Relaxed surfaces of CsSiAsGeRh4 (P4/nmm)

Miller indices refer to the conventional cell with roughly a = 5.7 Å, c = 10.2 Å. A slab's termination, or an adsorbate's site, needn't be the most stable one. Unless it was free, the lattice is the bulk crystal's, which may come from another functional.

A (001) slab with Cs2 beyond the crystal's formula (As2Cs4Ge2Rh8Si2), relaxed in r2SCAN:
18
Lattice="5.6878 0 0 0 5.6878 0 0 0 26.5607" pbc="T T F"
Cs 4.266 1.422 8.459
Cs 1.422 4.266 8.459
As 1.422 1.422 10.578
Ge 4.266 4.266 10.559
Rh 0.002 0.002 11.887
Rh 2.842 0.002 11.887
Rh 0.002 2.842 11.887
Rh 2.842 2.842 11.887
Si 4.266 1.422 13.28
Si 1.422 4.266 13.28
Rh 2.846 2.846 14.674
Rh 5.686 2.846 14.674
Rh 2.846 5.686 14.674
Rh 5.686 5.686 14.674
Ge 1.422 1.422 16.002
As 4.266 4.266 15.983
Cs 4.266 1.422 18.101
Cs 1.422 4.266 18.101

A (001) slab with Cs2 beyond the crystal's formula (As4Cs6Ge4Rh16Si4), relaxed in r2SCAN:
34
Lattice="5.6878 0 0 0 11.3757 0 0 0 26.5607" pbc="T T F"
Cs 1.422 1.69 8.415
Cs 1.422 6.832 8.401
Cs 4.266 9.967 8.438
Ge 4.266 7.082 10.537
As 1.422 9.97 10.55
Ge 4.266 1.451 10.575
As 1.422 4.252 10.659
Rh 2.846 8.535 11.837
Rh 5.686 8.535 11.837
Rh 0.004 0.004 11.881
Rh 2.84 0.004 11.881
Rh 2.847 2.84 11.941
Rh 5.685 2.84 11.941
Rh 2.854 5.685 11.897
Rh 5.678 5.685 11.897
Si 1.422 7.119 13.24
Si 4.266 9.962 13.248
Si 1.422 1.414 13.313
Si 4.266 4.257 13.321
Rh 0.003 8.535 14.62
Rh 2.841 8.535 14.62
Rh 0.002 2.841 14.724
Rh 2.842 2.841 14.724
Rh 0.01 5.691 14.663
Rh 2.834 5.691 14.663
Rh 2.848 11.371 14.68
Rh 5.684 11.371 14.68
As 4.266 7.124 15.902
As 4.266 1.405 16.011
Ge 1.422 4.294 16.024
Ge 1.422 9.924 15.985
Cs 1.422 1.408 18.123
Cs 4.266 9.685 18.146
Cs 4.266 4.544 18.16
